Relaxed surfaces of Sr5Sb2As (Pnma)

Miller indices refer to the conventional cell with roughly a = 13.3 Å, b = 9.9 Å, c = 8.7 Å. A slab's termination, or an adsorbate's site, needn't be the most stable one. Unless it was free, the lattice is the bulk crystal's, which may come from another functional.

A (401) slab (16 As, 32 Sb and 80 Sr atoms, net moment 15.3 μB), relaxed in r2SCAN+rVV10 with the first 59 atoms held:
128
Lattice="9.8348 0 0 0 36.8422 0 0 0 29.6785" pbc="T T F"
Sr 2.459 6.386 11.964
Sb 0.102 28.532 12.122
Sb 4.816 28.532 12.122
As 2.459 33.353 12.488
Sr 2.459 14.749 12.793
Sr 7.376 14.047 12.995
As 7.376 32.286 13.299
Sb 5.019 0.265 13.665
Sb 9.733 0.265 13.665
Sr 7.376 22.41 13.824
Sr 2.459 22.688 13.903
Sb 0.102 5.021 14.06
Sb 4.816 5.021 14.06
Sr 5.276 8.531 14.081
Sr 9.476 8.531 14.081
Sr 7.376 2.679 14.322
Sr 7.376 18.228 14.283
Sr 7.376 29.126 14.267
As 7.376 11.044 14.373
Sr 0.359 31.67 14.377
Sr 4.558 31.67 14.377
As 2.459 9.708 14.476
Sr 2.459 18.073 14.527
Sr 5.276 25.924 14.472
Sr 9.476 25.924 14.472
Sr 2.459 2.524 14.566
Sr 2.459 28.468 14.583
Sr 0.359 12.221 14.769
Sr 4.558 12.221 14.769
Sb 5.019 15.731 14.79
Sb 9.733 15.731 14.79
Sr 7.376 34.906 14.947
Sr 2.459 35.183 15.026
Sb 0.102 20.486 15.184
Sb 4.816 20.486 15.184
As 2.459 25.307 15.55
Sr 2.459 6.704 15.855
Sr 7.376 6.002 16.056
As 7.376 24.241 16.361
Sb 5.019 29.062 16.727
Sb 9.733 29.062 16.727
Sr 7.376 14.365 16.886
Sr 2.459 14.643 16.965
Sr 5.276 0.486 17.143
Sr 9.476 0.486 17.143
Sb 0.102 33.818 17.121
Sb 4.816 33.818 17.121
Sr 7.376 10.182 17.345
Sr 7.376 21.081 17.328
As 7.376 2.999 17.435
Sr 0.359 23.625 17.439
Sr 4.558 23.625 17.439
Sr 7.376 31.476 17.384
As 2.459 1.663 17.538
Sr 5.276 17.878 17.534
Sr 9.476 17.878 17.534
Sr 2.459 10.028 17.589
Sr 2.459 20.422 17.645
Sr 2.459 31.321 17.628
Sr 2.459 1.573 7.947
Sr 7.376 1.565 7.857
Sr 2.459 8.712 8.477
Sr 5.023 5.572 8.596
Sr 9.729 5.572 8.596
Sb 0.027 36.81 9.222
Sb 4.89 36.81 9.222
As 2.459 4.149 9.635
Sr 7.376 22.244 9.916
As 7.376 3.815 9.955
Sb -0.001 8.291 10.543
Sb 4.918 8.291 10.543
Sr 7.376 30.435 10.834
Sr 7.376 10.811 11.022
Sr 5.094 16.502 10.996
Sr 9.658 16.502 10.996
Sr 2.459 30.627 10.952
Sb 0.074 13.172 11.196
Sb 4.844 13.172 11.196
As 7.376 19.064 11.165
Sr 7.376 26.174 11.233
Sr 5.265 34.001 11.232
Sr 9.487 34.001 11.232
Sr 7.376 0.253 11.305
Sr 0.171 2.841 11.27
Sr 4.747 2.841 11.27
As 2.459 18.04 11.438
Sr 2.459 25.969 11.412
Sr 2.459 36.391 11.417
Sr 2.459 10.814 11.542
Sb 5 23.663 11.724
Sb 9.752 23.663 11.724
Sr 7.376 6.216 11.848
Sr 0.304 20.229 11.814
Sr 4.613 20.229 11.814
Sb 5.02 7.739 17.529
Sb 9.732 7.739 17.529
Sr 0.27 4.371 17.875
Sr 4.648 4.371 17.875
Sr 7.376 26.832 17.939
Sr 2.459 27.174 18.085
Sb 0.039 12.614 18.326
Sb 4.879 12.614 18.326
As 2.459 17.208 18.711
Sr 2.459 35.446 18.833
Sr 7.376 34.762 19.197
As 7.376 16.432 19.36
Sb 4.976 21.106 19.861
Sb 9.776 21.106 19.861
Sr 5.279 29.295 20.087
Sr 9.473 29.295 20.087
Sb 0.078 25.874 20.213
Sb 4.839 25.874 20.213
Sr 0.213 15.324 20.318
Sr 4.705 15.324 20.318
Sr 7.376 1.732 20.43
Sr 7.376 12.424 20.389
Sr 7.376 23.623 20.503
As 7.376 31.575 20.469
Sr 2.459 23.377 20.627
Sr 2.459 1.679 20.652
As 2.459 30.249 20.689
Sb 4.988 36.473 20.666
Sb 9.764 36.473 20.666
Sr 0.33 33.038 20.828
Sr 4.587 33.038 20.828
Sr 7.376 19.025 20.964
Sr 2.459 19.059 21.11
Sr 2.459 27.363 21.914

A (201) slab (8 As, 16 Sb and 40 Sr atoms, net moment 5.7 μB), relaxed in r2SCAN+rVV10 with the first 24 atoms held:
64
Lattice="9.8348 0 0 0 21.6363 0 0 0 25.821" pbc="T T F"
Sr 7.376 19.706 11.441
Sr 2.459 19.995 11.438
Sb 5.019 8.121 11.503
Sb 9.733 8.121 11.503
Sr 0.359 16.442 11.81
Sr 4.558 16.442 11.81
As 7.376 3.507 12.43
Sr 7.376 13.971 12.424
Sr 0.359 4.748 12.477
Sr 4.558 4.748 12.477
Sr 5.276 1.015 12.861
Sr 9.476 1.015 12.861
As 2.459 2.255 12.907
Sr 2.459 13.429 12.914
Sr 5.276 10.957 13.528
Sr 9.476 10.957 13.528
Sb 0.102 19.278 13.834
Sb 4.816 19.278 13.834
Sr 7.376 7.404 13.9
Sr 2.459 7.693 13.897
As 2.459 10.671 14.736
Sr 7.376 17.106 14.749
Sb 5.019 14.605 14.802
Sb 9.733 14.605 14.802
Sr 2.459 20.358 7.762
Sr 5.304 17.951 8.467
Sr 9.448 17.951 8.467
Sr 7.376 14.258 8.733
Sr 2.459 14.412 8.835
Sb 0.097 4.249 9.139
Sb 4.821 4.249 9.139
Sr 2.459 6.318 9.196
Sr 7.376 2.15 9.376
As 2.459 17.411 9.473
Sb 4.991 21.134 9.504
Sb 9.761 21.134 9.504
Sr 2.459 2.168 9.751
Sr 7.376 5.968 10.005
Sr 7.376 10.26 10.387
Sb 0.058 12.772 10.503
Sb 4.86 12.772 10.503
As 7.376 16.714 10.557
Sr 2.459 10.218 10.727
Sr 2.459 17.186 15.004
Sr 2.459 21.502 14.995
Sr 7.376 20.859 15.528
Sr 7.376 3.421 15.622
Sb 0.093 6.156 15.809
Sb 4.824 6.156 15.809
As 7.376 9.902 15.964
Sr 2.459 3.474 16.059
Sb 4.992 1.25 16.463
Sb 9.76 1.25 16.463
Sr 7.376 12.925 16.586
Sr 2.459 13.119 16.666
Sr 0.448 9.372 16.898
Sr 4.47 9.372 16.898
Sr 7.376 6.977 17.521
As 7.376 18.191 17.667
Sr 0.188 19.838 17.71
Sr 4.729 19.838 17.71
Sr 5.115 16.088 18.037
Sr 9.637 16.088 18.037
As 2.459 17.711 18.002

A (201) slab (8 As, 16 Sb and 40 Sr atoms, net moment 4 μB), relaxed in r2SCAN+rVV10 with the first 24 atoms held:
64
Lattice="9.8348 0 0 0 21.6363 0 0 0 25.821" pbc="T T F"
Sr 7.376 19.706 11.441
Sr 2.459 19.995 11.438
Sb 5.019 8.121 11.503
Sb 9.733 8.121 11.503
Sr 0.359 16.442 11.81
Sr 4.558 16.442 11.81
As 7.376 3.507 12.43
Sr 7.376 13.971 12.424
Sr 0.359 4.748 12.477
Sr 4.558 4.748 12.477
Sr 5.276 1.015 12.861
Sr 9.476 1.015 12.861
As 2.459 2.255 12.907
Sr 2.459 13.429 12.914
Sr 5.276 10.957 13.528
Sr 9.476 10.957 13.528
Sb 0.102 19.278 13.834
Sb 4.816 19.278 13.834
Sr 7.376 7.404 13.9
Sr 2.459 7.693 13.897
As 2.459 10.671 14.736
Sr 7.376 17.106 14.749
Sb 5.019 14.605 14.802
Sb 9.733 14.605 14.802
Sr 2.459 20.477 7.66
Sr 5.265 18.032 8.426
Sr 9.487 18.032 8.426
Sr 7.376 14.261 8.75
Sr 2.459 14.385 8.898
Sb 0.097 4.25 9.139
Sb 4.821 4.25 9.139
Sr 2.459 6.316 9.192
Sr 7.376 2.142 9.367
As 2.459 17.36 9.509
Sb 4.977 21.154 9.529
Sb 9.775 21.154 9.529
Sr 2.459 2.171 9.769
Sr 7.376 5.965 10.003
Sr 7.376 10.247 10.382
Sb 0.049 12.764 10.487
Sb 4.869 12.764 10.487
As 7.376 16.718 10.517
Sr 2.459 10.205 10.732
Sr 2.459 17.189 15.002
Sr 2.459 21.5 14.995
Sr 7.376 20.854 15.532
Sr 7.376 3.419 15.621
Sb 0.093 6.154 15.808
Sb 4.824 6.154 15.808
As 7.376 9.904 15.95
Sr 2.459 3.473 16.058
Sb 4.993 1.249 16.464
Sb 9.76 1.249 16.464
Sr 7.376 12.921 16.586
Sr 2.459 13.115 16.664
Sr 0.444 9.369 16.899
Sr 4.474 9.369 16.899
Sr 7.376 6.969 17.521
As 7.376 18.191 17.668
Sr 0.188 19.842 17.716
Sr 4.729 19.842 17.716
Sr 5.113 16.091 18.032
Sr 9.639 16.091 18.032
As 2.459 17.715 18

A (320) slab (16 As, 32 Sb and 80 Sr atoms, net moment 15.7 μB), relaxed in r2SCAN+rVV10:
128
Lattice="8.6082 0 0 0 39.4639 0 0 0 30.7435" pbc="T T F"
Sr 5.586 4.037 7.988
Sr 7.459 0.717 8.721
Sr 8.028 7.044 8.713
Sb 0.225 3.739 8.833
Sb 8.446 10.303 8.957
As 5.04 6.651 9.238
Sr 1.542 13.154 9.333
Sr 7.227 15.867 9.421
Sr 2.75 8.836 9.672
Sr 7.295 35.988 9.75
Sr 5.974 12.294 10.143
Sr 3.622 38.251 10.093
Sr 5.779 32.303 10.213
Sb 4.797 1.957 10.362
Sb 4.044 15.299 10.427
Sr 4.887 18.811 10.371
As 0.449 38.372 10.496
Sb 4.51 22.05 10.577
Sb 4.101 35.058 10.585
Sr 2.959 5.019 10.78
As 7.859 18.395 10.89
Sr 2.902 24.941 10.912
Sr 5.855 27.696 10.854
Sr 1.571 20.595 11.302
Sr 1.521 1.625 11.509
Sr 7.068 4.497 11.597
Sr 6.029 8.344 11.551
Sr 7.031 24.011 11.82
As 3.844 10.707 11.856
Sb 8.241 13.827 12.034
Sr 8.313 30.28 12.027
Sb 0.644 7.14 12.065
Sb 0.343 26.926 12.1
Sb 8.14 33.666 12.115
Sr 0.541 10.556 12.17
As 5 30.234 12.294
Sr 1.351 16.75 12.369
Sr 2.753 32.659 12.633
Sr 1.525 36.45 12.646
Sr 6.879 39.258 12.598
Sr 2.928 13.379 13.142
Sr 5.907 16.212 13.183
Sr 6.947 20.046 13.241
Sr 5.546 35.671 13.504
As 0.535 22.383 13.556
Sb 4.759 25.596 13.616
Sr 4.631 2.543 13.689
Sb 3.71 18.839 13.652
As 7.925 2.402 13.843
Sb 4.892 5.932 13.818
Sr 3.866 22.285 13.79
Sb 3.729 38.708 13.799
Sr 3.043 28.522 13.941
Sr 2.938 8.663 14.23
Sr 5.995 11.448 14.254
Sr 1.61 4.73 14.415
Sr 1.498 25.074 14.753
Sr 7.111 27.829 14.849
Sr 5.859 31.725 14.776
Sr 7.437 7.957 15.096
Sb 0.562 30.522 15.232
Sb 7.991 37.221 15.233
As 3.566 34.055 15.262
Sr 8.3 14.256 15.364
Sr 0.308 33.91 15.38
Sb 0.617 10.946 15.51
As 5.042 14.112 15.481
Sb 8.046 17.645 15.512
Sr 1.171 0.745 15.648
Sr 1.497 20.338 15.895
Sr 2.749 16.442 15.967
Sr 7.111 23.092 15.991
Sr 6.999 3.973 16.328
Sr 5.67 0.04 16.514
Sr 2.613 36.719 16.49
Sr 5.565 19.645 16.802
Sb 3.716 2.771 16.925
As 0.684 6.3 16.9
Sb 4.879 9.458 16.944
Sr 4.743 25.882 16.954
Sr 3.977 6.159 17.054
Sb 3.849 22.57 17.128
Sb 4.899 29.328 17.092
Sr 3.062 12.496 17.239
As 8.073 25.784 17.188
Sr 1.661 28.121 17.502
Sr 2.701 31.954 17.561
Sr 5.681 34.788 17.602
Sr 1.729 8.909 18.146
Sr 7.084 11.717 18.098
Sr 5.855 15.508 18.11
As 3.608 17.933 18.45
Sr 7.257 31.416 18.374
Sb 0.468 14.501 18.628
Sb 8.266 21.241 18.644
Sr 8.068 37.61 18.574
Sb 7.964 1.563 18.679
Sr 0.295 17.887 18.717
Sb 0.368 34.34 18.709
Sr 1.577 24.156 18.923
As 4.764 37.46 18.887
Sr 1.541 4.206 19.147
Sr 2.58 0.359 19.192
Sr 7.087 7.077 19.235
Sr 7.037 27.571 19.441
Sr 5.706 23.226 19.832
Sr 2.753 20.471 19.89
As 0.75 29.772 19.853
Sr 5.649 3.683 19.964
As 8.159 9.795 20.247
Sb 4.507 13.109 20.158
Sb 4.098 26.117 20.166
Sb 4.564 32.868 20.316
Sb 3.812 6.746 20.382
Sr 3.722 29.356 20.373
Sr 2.829 15.863 20.531
Sr 2.634 35.873 20.6
Sr 4.986 9.916 20.65
Sr 1.313 12.179 20.994
Sr 5.858 39.331 21.072
Sr 1.381 32.3 21.322
Sr 7.066 35.012 21.411
As 3.569 2.052 21.506
Sb 0.163 37.863 21.786
Sb 8.383 4.964 21.91
Sr 0.58 1.659 22.03
Sr 1.149 7.986 22.023
Sr 3.022 4.666 22.755

A (111) slab (8 As, 16 Sb and 40 Sr atoms, net moment 8 μB), relaxed in r2SCAN+rVV10:
64
Lattice="13.07 0 0 5.6696 14.6178 0 0 0 26.1429" pbc="T T F"
Sr 8.492 14.183 7.848
Sr 10.138 10.452 7.863
Sb 18.1 13.854 8.048
Sr 4.07 3.697 8.332
Sr 9.44 0.881 8.48
Sr 7.632 4.894 8.627
Sb 5.989 1.039 8.788
Sr 13.207 2.601 8.827
Sr 6.46 10.92 8.752
Sb 14.739 5.765 8.905
As 10.282 3.679 8.966
Sr 11.514 6.488 9.118
As 12.768 10.345 9.148
Sr 15.638 11.761 9.262
Sr 4.739 7.27 9.467
Sb 8.253 8.079 9.505
Sb 8.747 12.411 10.687
Sr 12.15 12.916 10.738
Sr 14.326 8.52 10.927
As 4.255 9.918 11.044
Sr 3.591 1.206 11.288
Sr 10.678 9.546 11.422
Sr 5.592 13.741 11.352
Sb 5.386 4.799 11.503
Sr 7.306 2.133 11.674
Sb 15.281 14.225 11.655
Sr 11.039 3.322 11.809
Sr 14.915 4.882 12.082
As 13.718 2.028 12.185
Sb 11.788 6.546 12.465
Sr 6.983 10.047 12.485
Sr 8.401 6.175 12.56
Sr 16.008 11.313 13.583
Sr 4.357 7.441 13.658
Sb 12.621 10.942 13.678
As 5.022 0.842 13.957
Sr 9.494 12.606 14.061
Sr 13.37 14.166 14.333
Sr 11.434 0.737 14.469
Sb 9.128 3.264 14.488
Sb 5.953 12.689 14.64
Sr 13.731 7.943 14.72
Sr 5.747 3.747 14.791
Sr 2.078 1.665 14.855
As 7.084 7.57 15.099
Sr 10.083 8.968 15.216
Sr 12.259 4.572 15.405
Sb 2.592 5.078 15.456
Sb 16.156 9.409 16.638
Sr 6.6 10.218 16.675
Sr 8.771 5.727 16.881
As 11.641 7.143 16.995
Sr 12.895 11 17.025
Sb 9.67 11.723 17.238
As 14.127 13.809 17.176
Sr 5.532 0.27 17.316
Sb 12.751 1.831 17.355
Sr 4.879 6.568 17.391
Sr 16.778 12.594 17.515
Sr 9.3 1.989 17.663
Sr 7.269 13.791 17.811
Sb 6.309 3.634 18.094
Sr 2.848 3.305 18.295
Sr 14.272 7.036 18.28
